Relaxed point defects in GaS2 (P-1)

Each is one defect in a periodic cell, named by the atoms that it adds and removes. Nearby atoms may have rearranged, and its site needn't be the most stable one. Unless it was free, the lattice is the bulk crystal's, which may come from another functional.

One interstitial S atom (Ga16S33, charge -3, atomic moments summing to 0.7 μB), loosely relaxed in r2SCAN+rVV10:
49
Lattice="-3.5401 6.4159 -7.274 -8.2146 -1.9017 7.2335 -2.306 8.3036 7.2715" pbc="T T T"
S -3.989 5.679 -5.415
S -5.685 7.199 -3.971
S -2.737 4.474 -2.38
Ga -5.454 8.611 -2.089
S -8.638 6.478 -0.73
S -5.783 10.511 -0.732
S -5.067 6.922 -0.631
S -3.664 3.067 0.517
S -7.327 2.901 0.563
S -8.138 8.028 0.599
S -4.183 8.103 0.823
Ga -4.92 10.897 1.298
Ga -8.574 11.64 2.321
Ga -7.365 1.649 2.395
Ga -3.816 1.972 2.41
Ga -11.713 5.978 2.353
Ga -7.899 6.742 2.38
S -2.257 5.252 2.495
Ga -4.036 6.616 2.498
S -6.022 5.377 2.622
S -10.338 10.133 2.571
S -5.484 0.359 2.713
S -6.715 10.291 2.678
S -9.438 5.136 2.832
S -11.552 7.438 4.252
S -4.112 3.128 4.364
S -7.48 2.587 4.524
S -7.932 7.705 4.523
S -4.298 7.691 4.516
S -8.68 12.484 4.512
Ga -10.417 10.978 4.742
Ga -9.287 1.128 4.818
Ga -5.521 1.393 4.827
Ga -6.079 6.315 4.779
Ga -6.678 11.287 4.789
Ga -9.7 6.218 4.85
Ga -2.374 6.454 5.874
S -8.881 -0.387 6.416
S -6.032 4.982 6.543
S -6.703 9.867 6.513
S -9.557 4.928 6.639
S -10.375 9.684 6.58
S -4.925 6.381 7.692
S -8.226 0.965 7.873
S -8.848 6.356 8.002
S -12.959 11.282 8.013
Ga -8.859 4.904 9.707
S -11.354 8.427 9.937
S -8.773 5.809 11.828

Ga in place of one S atom (Ga17S31, charge +1), loosely relaxed in r2SCAN+rVV10:
48
Lattice="-3.5401 6.4159 -7.274 -8.2146 -1.9017 7.2335 -2.306 8.3036 7.2715" pbc="T T T"
S -5.181 6.825 -4.473
S -2.785 4.508 -2.793
Ga -5.253 7.705 -2.315
S -5.698 11.413 -0.636
S -5.281 6.404 -0.546
S -9.565 7.313 -0.253
S -7.118 3.038 0.432
S -5.131 13.071 0.54
S -4.502 7.964 0.636
S -3.356 3.064 0.674
S -7.994 8.217 0.772
Ga -7.234 1.818 2.253
Ga -5.027 11.804 2.329
Ga -7.877 6.676 2.372
Ga -4.221 6.671 2.386
Ga -8.63 11.372 2.354
Ga -3.535 1.702 2.55
S -9.726 5.249 2.597
S -6.031 5.239 2.596
Ga -11.625 6.597 2.572
S -2.319 5.33 2.689
S -10.435 9.935 2.696
S -5.412 0.426 2.817
S -6.66 10.22 2.825
S -7.403 2.87 4.312
S -8.758 12.475 4.449
S -4.304 7.533 4.537
Ga -9.086 1.307 4.605
S -3.559 2.741 4.626
S -7.939 7.401 4.62
Ga -6.066 6.027 4.812
S -11.645 7.259 4.774
Ga -10.501 10.947 4.813
Ga -5.552 1.567 4.94
Ga -9.706 5.905 4.857
Ga -2.393 6.259 4.857
Ga -6.812 11.297 4.891
S -8.733 -0.238 6.092
S -10.042 9.693 6.548
S -5.98 4.729 6.595
S -6.372 9.929 6.619
S -9.695 4.596 6.66
Ga -9.145 0.955 7.867
S -8.973 6.166 7.862
S -5.261 6.252 7.853
Ga -8.745 4.913 9.651
S -11.302 8.629 9.757
S -8.836 5.856 11.784

Ga in place of one S atom (Ga17S31, charge -1), loosely relaxed in r2SCAN+rVV10:
48
Lattice="-3.5401 6.4159 -7.274 -8.2146 -1.9017 7.2335 -2.306 8.3036 7.2715" pbc="T T T"
S -5.207 6.864 -4.465
S -2.796 4.477 -2.793
Ga -5.248 7.763 -2.335
S -5.272 6.418 -0.586
S -5.84 11.565 -0.642
S -9.502 7.13 -0.255
S -7.269 3.022 0.505
S -5.207 13.138 0.599
S -3.546 3.116 0.727
S -4.545 7.918 0.687
S -7.991 8.12 0.761
Ga -7.239 1.745 2.288
Ga -5.035 11.824 2.339
Ga -11.651 6.545 2.416
Ga -7.857 6.618 2.417
Ga -4.103 6.558 2.378
Ga -8.664 11.448 2.439
Ga -3.551 1.784 2.51
S -9.668 5.213 2.714
S -6.01 5.218 2.68
S -5.388 0.39 2.809
S -2.307 5.176 2.807
S -6.682 10.26 2.783
S -10.229 9.838 2.908
S -7.408 2.783 4.373
S -4.227 7.603 4.452
S -8.748 12.502 4.521
S -7.886 7.536 4.598
Ga -9.127 1.226 4.662
S -3.632 2.708 4.675
S -11.742 7.392 4.666
Ga -9.751 6.177 4.835
Ga -5.995 6.163 4.831
Ga -2.195 6.404 4.787
Ga -10.632 11.087 4.82
Ga -5.565 1.474 4.899
Ga -6.819 11.263 4.902
S -8.901 -0.123 6.321
S -9.908 4.748 6.493
S -5.976 4.831 6.607
S -10.283 9.757 6.575
S -6.535 9.941 6.665
Ga -8.199 1.501 7.714
S -5.39 6.334 7.947
S -9.015 5.818 8.05
Ga -8.506 3.72 8.672
S -11.338 8.592 9.789
S -8.82 6.051 11.907

S in place of one Ga atom (Ga15S33, charge -1), loosely relaxed in r2SCAN+rVV10:
48
Lattice="-3.5401 6.4159 -7.274 -8.2146 -1.9017 7.2335 -2.306 8.3036 7.2715" pbc="T T T"
S -5.331 6.66 -4.443
S -2.808 4.397 -2.709
Ga -5.159 7.76 -2.469
S -0.812 1.663 -0.772
S -8.7 6.357 -0.688
S -5.127 6.463 -0.64
S -5.87 11.502 -0.6
S -7.351 2.952 0.565
S -8.007 7.838 0.612
S -4.431 7.961 0.645
S -5.19 13.101 0.594
S -3.652 3.007 0.676
S -11.307 7.037 2.034
Ga -3.486 1.626 2.421
Ga -7.254 1.679 2.361
Ga -7.935 6.508 2.403
Ga -4.275 6.643 2.382
Ga -5.079 11.828 2.383
Ga -8.721 11.741 2.47
S -5.43 0.299 2.698
S -9.698 5.109 2.718
S -2.334 5.378 2.716
S -10.444 10.177 2.656
S -6.838 10.341 2.692
S -6.032 5.181 2.77
S -7.321 2.579 4.534
S -3.603 2.711 4.52
S -8.016 7.55 4.495
S -4.34 7.653 4.503
Ga -9.146 1.146 4.735
S -8.807 12.446 4.694
Ga -5.369 1.28 4.81
Ga -9.905 6.114 4.818
Ga -6.148 6.221 4.877
Ga -2.457 6.318 4.857
S -11.73 7.421 4.929
Ga -10.564 10.926 4.861
Ga -6.872 11.176 4.882
S -9.564 4.762 6.576
S -6.589 9.827 6.606
S -5.97 4.981 6.694
S -10.419 9.668 6.663
S -7.768 1.085 7.471
S -9.003 6.32 7.866
S -5.294 6.557 7.922
Ga -8.831 5.036 9.647
S -11.405 8.554 9.871
S -8.9 5.901 11.831

S in place of one Ga atom (Ga15S33, charge -3), loosely relaxed in r2SCAN+rVV10:
48
Lattice="-3.5401 6.4159 -7.274 -8.2146 -1.9017 7.2335 -2.306 8.3036 7.2715" pbc="T T T"
S -5.271 6.471 -4.337
S -2.765 4.29 -2.646
Ga -5.149 7.601 -2.376
S -8.792 6.392 -0.798
S -5.872 11.468 -0.605
S -5.183 6.439 -0.471
S -7.406 2.851 0.541
S -8.201 7.799 0.635
S -5.191 13.073 0.594
S -4.513 8.063 0.682
S -3.854 2.942 0.769
S -12.034 7.561 2.089
Ga -7.141 1.517 2.296
Ga -2.391 2.128 2.29
Ga -8.05 6.38 2.347
Ga -5.05 11.831 2.413
Ga -4.338 6.813 2.461
Ga -8.678 11.82 2.523
S -10.429 10.262 2.606
S -2.406 5.545 2.673
S -6.834 10.352 2.694
S -9.587 4.837 2.795
S -5.996 5.242 2.768
S -7.21 2.545 4.396
S -8.074 7.512 4.433
S -3.41 2.681 4.465
Ga -5.206 1.223 4.607
S -4.371 7.689 4.629
Ga -9.022 1.105 4.683
Ga -9.915 5.963 4.727
Ga -10.552 10.876 4.84
S -8.749 12.349 4.794
Ga -6.207 6.229 4.872
Ga -2.482 6.311 4.868
Ga -6.793 11.041 4.94
S -11.72 7.262 4.969
S -8.832 -0.208 6.429
S -9.544 4.77 6.608
S -10.46 9.582 6.616
S -5.962 4.986 6.69
S -6.639 9.72 6.714
S -8.406 1.625 7.397
S -9.011 6.383 7.841
S -5.26 6.554 7.915
Ga -8.825 5.147 9.655
S -11.423 8.511 9.826
S -7.723 8.452 9.904
S -8.89 5.861 11.882

S in place of one Ga atom (Ga15S33, charge -2, atomic moments summing to 0.7 μB), loosely relaxed in r2SCAN+rVV10:
48
Lattice="-3.5401 6.4159 -7.274 -8.2146 -1.9017 7.2335 -2.306 8.3036 7.2715" pbc="T T T"
S -5.227 6.457 -4.373
S -2.734 4.276 -2.618
Ga -5.117 7.571 -2.406
S -8.637 6.35 -0.833
S -5.883 11.45 -0.609
S -5.202 6.394 -0.489
S -7.382 2.86 0.54
S -8.358 7.781 0.614
S -5.191 13.056 0.58
S -3.781 2.956 0.735
S -4.792 8.054 0.688
S -12.038 7.618 2.193
Ga -7.116 1.526 2.292
Ga -2.388 2.101 2.28
Ga -8.072 6.359 2.364
Ga -5.028 11.842 2.423
Ga -4.366 6.823 2.464
Ga -8.673 11.854 2.506
S -2.447 5.555 2.637
S -10.435 10.292 2.597
S -6.025 5.242 2.744
S -6.833 10.374 2.687
S -9.627 4.831 2.78
S -7.15 2.561 4.414
S -8.093 7.502 4.429
S -3.37 2.661 4.454
Ga -5.176 1.232 4.559
S -4.387 7.686 4.627
Ga -8.971 1.137 4.711
Ga -9.918 5.945 4.723
Ga -10.557 10.878 4.839
S -8.746 12.35 4.786
Ga -6.22 6.218 4.864
Ga -2.502 6.287 4.858
Ga -6.79 11.034 4.932
S -11.716 7.241 5.018
S -8.601 -0.118 6.512
S -9.642 4.74 6.624
S -10.446 9.591 6.622
S -6.005 4.971 6.684
S -6.587 9.716 6.702
S -8.311 1.684 7.501
S -9.126 6.371 7.828
S -5.302 6.559 7.881
Ga -8.841 5.154 9.65
S -7.698 8.448 9.878
S -11.395 8.523 9.872
S -8.914 5.848 11.875
